Relaxed structures: P-3m1 Sm2O2S(0001) on C2/c BiVO4(11-1)

5 cells of Sm2O2S(0001) on 2 of BiVO4(11-1), with [1-100] along [1-10]; the film is strained by +2.2% and −3.5% in the plane and +0.6% along its normal. The learned potential PET-MAD placed the film on the substrate, for up to three pairs of terminations. DFT then relaxed up to 6 Å on each side of the interface, with the rest of the substrate held and the rest of the film rigid, and the same atoms of each slab alone.

The interface (16 Bi, 94 O, 15 S, 30 Sm and 16 V atoms), relaxed in r2SCAN+rVV10:
171
Lattice="2.558 6.3216 0 -7.6774 6.3216 0 0 0 51.2" pbc="T T F"
O -4.268 4.453 6.835
O 0.85 4.453 6.835
Bi -2.593 6.333 7.056
Bi 2.524 6.333 7.056
O -0.629 2.168 7.239
O -3.189 8.49 7.239
O -5.845 7.436 7.693
O -0.727 7.436 7.693
V -0.108 3.641 7.905
V -2.668 9.962 7.905
O -1.535 4.681 8.191
O -4.095 11.002 8.191
O -3.68 6.241 8.906
O 1.437 6.241 8.906
V -5.091 7.29 9.193
V 0.026 7.29 9.193
O 0.704 3.413 9.449
O -1.855 9.735 9.449
O -1.863 2.368 9.963
O -4.423 8.69 9.963
O -6.276 6.695 10.225
O -1.158 6.695 10.225
Bi -2.598 4.568 10.295
Bi -5.158 10.89 10.295
Bi -0.018 2.014 11.528
Bi -2.578 8.335 11.528
O -3.87 6.221 11.665
O 1.248 6.221 11.665
O -0.72 4.277 11.879
O -3.28 10.598 11.879
O -3.279 3.327 12.299
O -5.839 9.648 12.299
V -5.115 5.631 12.677
V 0.003 5.631 12.677
O -6.386 6.762 12.956
O -1.268 6.762 12.956
O -1.285 1.874 13.558
O -3.845 8.196 13.558
V -2.556 3.005 13.837
V -5.116 9.327 13.837
O -4.392 5.309 14.215
O 0.726 5.309 14.215
O -1.833 4.359 14.635
O -4.393 10.681 14.635
O -6.387 8.772 14.862
O -1.269 8.772 14.862
Bi 0.003 0.347 15.012
Bi -2.557 6.668 15.012
Bi 0.002 4.034 16.176
Bi -2.558 10.355 16.176
O -1.286 1.93 16.327
O -3.845 8.252 16.327
O -5.84 6.343 16.553
O -0.722 6.343 16.553
O -3.281 5.393 16.973
O 1.837 5.393 16.973
V -5.116 7.697 17.351
V 0.001 7.697 17.351
O -6.387 8.828 17.63
O -1.27 8.828 17.63
O -1.287 3.94 18.232
O -3.846 10.261 18.232
V -2.558 5.071 18.512
V -5.117 11.393 18.512
O -4.393 7.375 18.89
O 0.724 7.375 18.89
O -6.969 6.38 19.346
O -3.818 4.436 19.446
O -1.889 6.414 19.398
O 1.319 4.488 19.548
Bi -2.508 8.784 19.61
Bi 0.087 2.461 19.715
Bi -0.001 6.187 20.819
Bi -5.096 6.203 20.983
O -0.77 8.446 21.09
O -0.98 3.88 21.16
O -5.82 8.426 21.261
O -3.692 10.182 21.382
O -0.78 1.102 21.725
V -2.48 3.429 21.923
O -3.499 4.792 21.978
O -3.474 7.427 22.196
O 1.477 4.637 22.34
V -5.055 9.66 22.25
O -1.152 6.016 22.944
O -6.217 6.179 22.939
V 0.094 0.872 23.203
O -2.383 3.057 23.542
V -2.678 6.643 23.491
O 0.573 2.35 23.849
O -4.566 9.518 23.914
Bi -2.302 10.07 23.94
Bi 0.308 4.622 24.177
O 1.673 6.438 24.428
O -3.698 5.662 24.495
O -2.174 7.885 24.568
O -2.498 9.971 26.103
O 1.377 4.517 26.219
O -5.634 7.232 26.295
O -1.516 2.194 26.45
O -1.812 5.878 26.444
Sm -0.147 0.445 26.743
Sm -4.783 9.251 26.667
Sm -1.116 7.998 26.8
Sm -4.118 5.653 26.858
Sm -0.726 4.147 27.264
S -3.342 7.69 28.714
S -3.908 11.379 28.702
S 0.798 2.491 28.826
S -2.961 3.818 28.842
S 0.25 6.376 28.822
Sm -1.493 2.121 30.699
Sm 1.589 4.656 30.677
Sm -2.003 5.934 30.695
Sm -5.59 7.175 30.683
Sm -2.536 9.723 30.683
O -0.108 0.411 31.291
O -0.62 4.204 31.291
O -4.203 5.468 31.291
O -1.133 7.997 31.291
O -4.715 9.261 31.291
O -1.503 2.143 33.034
O 1.568 4.672 33.034
O -2.015 5.936 33.034
O -5.598 7.2 33.034
O -2.527 9.729 33.034
Sm -0.124 0.433 33.644
Sm -0.636 4.226 33.644
Sm -4.218 5.49 33.644
Sm -1.148 8.018 33.644
Sm -4.731 9.283 33.644
S 0.728 2.541 35.542
S -2.854 3.806 35.542
S 0.216 6.334 35.542
S -3.367 7.599 35.542
S -3.879 11.392 35.542
Sm -1.489 2.119 37.439
Sm 1.581 4.647 37.439
Sm -2.001 5.912 37.439
Sm -5.584 7.176 37.439
Sm -2.513 9.705 37.439
O -0.108 0.411 38.049
O -0.62 4.204 38.049
O -4.203 5.468 38.049
O -1.133 7.997 38.049
O -4.715 9.261 38.049
O -1.503 2.143 39.791
O 1.568 4.672 39.791
O -2.015 5.936 39.791
O -5.598 7.2 39.791
O -2.527 9.729 39.791
Sm -0.122 0.433 40.333
Sm -0.634 4.226 40.333
Sm -4.217 5.491 40.333
Sm -1.147 8.019 40.333
Sm -4.729 9.284 40.333
S 0.726 2.554 42.188
S -2.856 3.818 42.188
S 0.214 6.347 42.188
S -3.369 7.611 42.188
S -3.881 11.404 42.188
Sm -1.493 2.137 44.045
Sm 1.578 4.666 44.045
Sm -2.005 5.93 44.045
Sm -5.588 7.195 44.045
Sm -2.517 9.723 44.045
O -0.124 0.452 44.611
O -0.637 4.245 44.611
O -4.219 5.509 44.611
O -1.149 8.038 44.611
O -4.731 9.302 44.611

The strained slab of P-3m1 Sm2O2S(0001) alone (30 O, 15 S and 30 Sm atoms), relaxed in r2SCAN+rVV10:
75
Lattice="2.558 6.3216 0 -7.6774 6.3216 0 0 0 32" pbc="T T F"
O -1.611 2.165 6.748
O 1.459 4.693 6.748
O -2.123 5.958 6.748
O -5.707 7.222 6.748
O -2.636 9.752 6.748
Sm -0.236 0.466 7.349
Sm -0.748 4.258 7.349
Sm -4.332 5.522 7.349
Sm -1.261 8.051 7.35
Sm -4.844 9.316 7.349
S 0.621 2.567 9.25
S -2.962 3.831 9.249
S 0.109 6.36 9.25
S -3.473 7.624 9.249
S -3.986 11.417 9.25
Sm -1.594 2.143 11.148
Sm 1.477 4.672 11.148
Sm -2.106 5.936 11.148
Sm -5.689 7.201 11.148
Sm -2.618 9.729 11.148
O -0.209 0.427 11.751
O -0.721 4.22 11.751
O -4.304 5.484 11.751
O -1.234 8.012 11.751
O -4.816 9.277 11.751
O -1.604 2.159 13.494
O 1.467 4.687 13.494
O -2.116 5.952 13.494
O -5.698 7.216 13.494
O -2.628 9.745 13.494
Sm -0.225 0.448 14.104
Sm -0.737 4.241 14.104
Sm -4.319 5.506 14.104
Sm -1.249 8.034 14.104
Sm -4.832 9.299 14.104
S 0.627 2.557 16.002
S -2.955 3.821 16.002
S 0.115 6.35 16.002
S -3.467 7.614 16.002
S -3.98 11.407 16.002
Sm -1.59 2.135 17.898
Sm 1.481 4.663 17.898
Sm -2.102 5.928 17.898
Sm -5.684 7.192 17.898
Sm -2.614 9.721 17.898
O -0.209 0.427 18.509
O -0.721 4.22 18.509
O -4.304 5.484 18.509
O -1.234 8.012 18.509
O -4.816 9.277 18.509
O -1.604 2.159 20.251
O 1.467 4.687 20.251
O -2.116 5.952 20.251
O -5.698 7.216 20.251
O -2.628 9.745 20.251
Sm -0.223 0.449 20.792
Sm -0.735 4.242 20.792
Sm -4.318 5.506 20.792
Sm -1.248 8.035 20.792
Sm -4.83 9.299 20.792
S 0.625 2.57 22.648
S -2.957 3.834 22.648
S 0.113 6.363 22.648
S -3.469 7.627 22.648
S -3.982 11.42 22.648
Sm -1.594 2.153 24.505
Sm 1.477 4.682 24.505
Sm -2.106 5.946 24.505
Sm -5.688 7.21 24.505
Sm -2.618 9.739 24.505
O -0.225 0.468 25.07
O -0.738 4.261 25.07
O -4.32 5.525 25.07
O -1.25 8.054 25.07
O -4.832 9.318 25.07
